Relaxed structures: I-42d AgAlTe2(110) on F-43m GaSb(110)

1 cell of AgAlTe2(110) on 2 of GaSb(110), with [1-1-1] along [1-1-2]; the film is strained by +1.6% and −3.6% in the plane and +0.6% along its normal. The learned potential PET-MAD placed the film on the substrate, for up to three pairs of terminations. DFT then relaxed up to 6 Å on each side of the interface, with the rest of the substrate held and the rest of the film rigid, and the same atoms of each slab alone.

The interface (9 Ag, 9 Al, 22 Ga, 22 Sb and 18 Te atoms), relaxed in r2SCAN+rVV10:
80
Lattice="4.3202 6.1097 0 -4.3202 6.1097 0 0 0 56" pbc="T T F"
Sb -2.166 7.846 6.65
Sb 2.155 7.846 6.65
Ga -0.007 0.458 7.43
Ga -0.007 6.568 7.43
Ga -2.155 9.136 8.988
Ga 2.165 9.136 8.988
Sb 0.003 4.568 9.116
Sb 0.003 10.677 9.116
Sb -2.157 7.662 11.223
Sb 2.163 7.662 11.223
Ga 0.003 0.015 11.259
Ga 0.003 6.124 11.259
Ga -2.16 3.055 13.405
Ga 2.16 3.055 13.405
Sb 0 4.582 13.405
Sb 0 10.692 13.405
Ga 0 0 15.565
Ga 0 6.11 15.565
Sb -2.16 7.637 15.565
Sb 2.16 7.637 15.565
Ga -2.16 3.055 17.725
Ga 2.16 3.055 17.725
Sb 0 4.582 17.725
Sb 0 10.692 17.725
Ga 0 0 19.885
Ga 0 6.11 19.885
Sb -2.16 7.637 19.885
Sb 2.16 7.637 19.885
Ga -2.16 3.055 22.045
Ga 2.16 3.055 22.045
Sb 0 4.582 22.045
Sb 0 10.692 22.045
Ga -0.002 6.099 24.217
Ga 4.315 6.102 24.196
Sb -2.166 7.64 24.208
Sb 2.159 7.631 24.183
Sb 0.016 10.668 26.332
Ga 2.157 3.06 26.362
Sb -0.027 4.564 26.381
Ga 2.152 9.107 26.351
Ga 0.051 6.229 28.436
Ga 4.24 6.153 28.411
Sb -2.198 7.658 28.543
Sb 2.175 7.727 28.558
Al 2.234 3.176 30.646
Te -0.039 10.868 30.666
Ag -2.165 3.102 30.77
Te 0.065 4.765 30.776
Te -2.126 7.837 32.846
Ag -0.013 0.06 33.013
Al -0.016 6.31 32.954
Te 2.1 7.823 33.14
Te -0.09 4.796 35.104
Ag 2.125 3.144 35.215
Al -2.166 3.211 35.27
Te 0.052 10.858 35.368
Te 2.227 7.806 37.399
Al -0.002 0.144 37.496
Ag -0.021 6.221 37.514
Te -2.25 7.835 37.586
Ag -2.176 3.17 39.735
Te -0.088 10.888 39.663
Al 2.16 3.196 39.754
Te 0.072 4.752 39.852
Te -2.093 7.806 41.906
Ag -0.021 0.111 42.021
Al -0.002 6.253 42.003
Te 2.07 7.835 42.093
Ag 2.144 3.17 44.241
Te -0.088 4.778 44.17
Al -2.16 3.196 44.261
Te 0.072 10.861 44.359
Te 2.171 7.704 46.312
Al 0.063 0.212 46.49
Te -2.073 7.769 46.581
Ag 0.098 5.78 46.802
Ag -2.012 3.692 48.028
Al 1.98 3.792 48.047
Te -0.108 11.053 48.684
Te 0.084 4.762 49.358

The strained slab of I-42d AgAlTe2(110) alone (9 Ag, 9 Al and 18 Te atoms), relaxed in r2SCAN+rVV10:
36
Lattice="4.3202 6.1097 0 -4.3202 6.1097 0 0 0 33.6" pbc="T T F"
Te -0.082 10.844 7.176
Te 0.094 4.96 7.882
Ag -2.307 3.712 8.534
Al 2.332 3.795 8.502
Ag -0.104 11.862 9.729
Te -2.277 7.76 9.946
Al -0.075 6.342 10.068
Te 2.149 7.718 10.235
Te -0.09 4.802 12.206
Ag 2.129 3.149 12.278
Al -2.133 3.183 12.324
Te 0.079 10.854 12.369
Te 2.228 7.79 14.457
Al -0.002 0.128 14.554
Ag -0.021 6.205 14.572
Te -2.25 7.819 14.644
Te -0.088 10.872 16.721
Ag -2.176 3.153 16.793
Al 2.161 3.18 16.812
Te 0.072 4.736 16.91
Te -2.093 7.79 18.963
Ag -0.021 0.095 19.078
Al -0.002 6.237 19.061
Te 2.07 7.818 19.15
Te -0.088 4.762 21.227
Al -2.159 3.18 21.319
Ag 2.144 3.153 21.299
Te 0.072 10.845 21.417
Te 2.171 7.688 23.37
Al 0.064 0.196 23.547
Te -2.072 7.753 23.638
Ag 0.099 5.764 23.86
Ag -2.012 3.675 25.086
Al 1.981 3.775 25.105
Te -0.107 11.036 25.742
Te 0.084 4.746 26.415
